Relaxed crystal structures

BaSrSi4O4N4 (P1), relaxed in HSE06:
{"group": "P1", "cell": {"a": 7.294, "b": 7.295, "c": 7.278, "alpha": 81.7, "beta": 81.43, "gamma": 81.97}, "sites": [["Ba", "1a", 0, 0, 0], ["Ba", "1a", 0.0113, 0.5307, 0.8758], ["Sr", "1a", 0.4745, 0.4912, 1.0165], ["Sr", "1a", 0.532, 1.0401, 0.8638], ["Si", "1a", 0.1229, 0.5737, 0.3503], ["Si", "1a", 0.2264, 0.1706, 0.3356], ["Si", "1a", 0.3508, 0.7983, 0.5476], ["Si", "1a", 0.4479, 0.3975, 0.5383], ["Si", "1a", 0.6208, 1.074, 0.3386], ["Si", "1a", 0.7213, 0.6666, 0.3339], ["Si", "1a", 0.8499, 0.2939, 0.5392], ["Si", "1a", 0.9422, 0.8987, 0.5292], ["O", "1a", 0.1611, 0.6589, 0.1341], ["O", "1a", 0.2179, 0.198, 0.1134], ["O", "1a", 0.3355, 0.8219, 0.7667], ["O", "1a", 0.3675, 0.3627, 0.7565], ["O", "1a", 0.6468, 0.1648, 0.123], ["O", "1a", 0.7002, 0.6734, 0.1155], ["O", "1a", 0.829, 0.3027, 0.761], ["O", "1a", 0.8451, 0.8722, 0.7428], ["N", "1a", 0.0183, 0.1168, 0.4683], ["N", "1a", 0.1388, 0.7356, 0.4999], ["N", "1a", 0.2833, 0.379, 0.3939], ["N", "1a", 0.4021, 0, 0.4021], ["N", "1a", 0.5182, 0.6183, 0.4803], ["N", "1a", 0.6402, 0.2345, 0.4887], ["N", "1a", 0.7857, -0.1205, 0.3746], ["N", "1a", 0.902, 0.5017, 0.4047]]}

Ba2SrThTe7 (Imm2), relaxed in HSE06:
{"group": "Imm2", "cell": {"a": 6.246, "b": 13.256, "c": 10.066}, "sites": [["Ba", "4d", 0, 0.2607, 0], ["Sr", "2a", 0, 0, 0.2874], ["Th", "2b", 0, 0.5, 0.3859], ["Te", "2a", 0, 0, 0.9515], ["Te", "4c", 0.2796, 0, 0.5914], ["Te", "4d", 0, 0.2628, 0.3434], ["Te", "4d", 0, 0.3971, 0.6799]]}

Ba3Sr2Cl10 (R-3m), relaxed in HSE06:
{"group": "R-3m", "cell": {"a": 5.106, "c": 62.295}, "sites": [["Ba", "3a", 0, 0, 0], ["Ba", "6c", 0, 0, 0.4028], ["Sr", "6c", 0, 0, 0.1979], ["Cl", "6c", 0, 0, 0.0516], ["Cl", "6c", 0, 0, 0.1503], ["Cl", "6c", 0, 0, 0.2461], ["Cl", "6c", 0, 0, 0.3511], ["Cl", "6c", 0, 0, 0.4537]]}

Ba3Sr3Bi2N2 (P63/mmc), relaxed in HSE06:
{"group": "P6_3/mmc", "cell": {"a": 7.544, "c": 12.677}, "sites": [["Ba", "6h", 0.8242, 0.6484, 0.25], ["Sr", "6g", 0.5, 0, 0], ["Bi", "2a", 0, 0, 0], ["Bi", "2c", "1/3", "2/3", 0.25], ["N", "4f", "1/3", "2/3", 0.6143]]}

Ba3Sr4O7 (C2/m), relaxed in HSE06:
{"group": "C2/m", "cell": {"a": 12.523, "b": 3.75, "c": 11.281, "beta": 95.85}, "sites": [["Ba", "2a", 0, 0, 0], ["Ba", "4i", 0.5722, 0, 0.2906], ["Sr", "4i", 0.2854, 0, 0.1421], ["Sr", "4i", 0.8545, 0, 0.4258], ["O", "2d", 0, 0.5, 0.5], ["O", "4i", 0.0806, 0, 0.7833], ["O", "4i", 0.3496, 0, 0.9306], ["O", "4i", 0.2218, 0, 0.3628]]}

BaSr2(PO4)2 (R-3m), relaxed in HSE06:
{"group": "R-3m", "cell": {"a": 5.465, "c": 20.261}, "sites": [["Ba", "3a", 0, 0, 0], ["Sr", "6c", 0, 0, 0.2086], ["P", "6c", 0, 0, 0.4097], ["O", "6c", 0, 0, 0.334], ["O", "18h", 0.1534, 0.8466, 0.5641]]}

Sr3(PO4)2 (R-3m), relaxed in HSE06:
{"group": "R-3m", "cell": {"a": 5.409, "c": 19.82}, "sites": [["Sr", "3a", 0, 0, 0], ["Sr", "6c", 0, 0, 0.207], ["P", "6c", 0, 0, 0.4064], ["O", "6c", 0, 0, 0.3294], ["O", "18h", 0.1553, 0.8447, 0.5672]]}

Ba3(PO4)2 (R-3m), relaxed in HSE06:
{"group": "R-3m", "cell": {"a": 5.623, "c": 21.096}, "sites": [["Ba", "3a", 0, 0, 0], ["Ba", "6c", 0, 0, 0.2098], ["P", "6c", 0, 0, 0.4072], ["O", "6c", 0, 0, 0.3345], ["O", "18h", 0.1496, 0.8504, 0.5679]]}
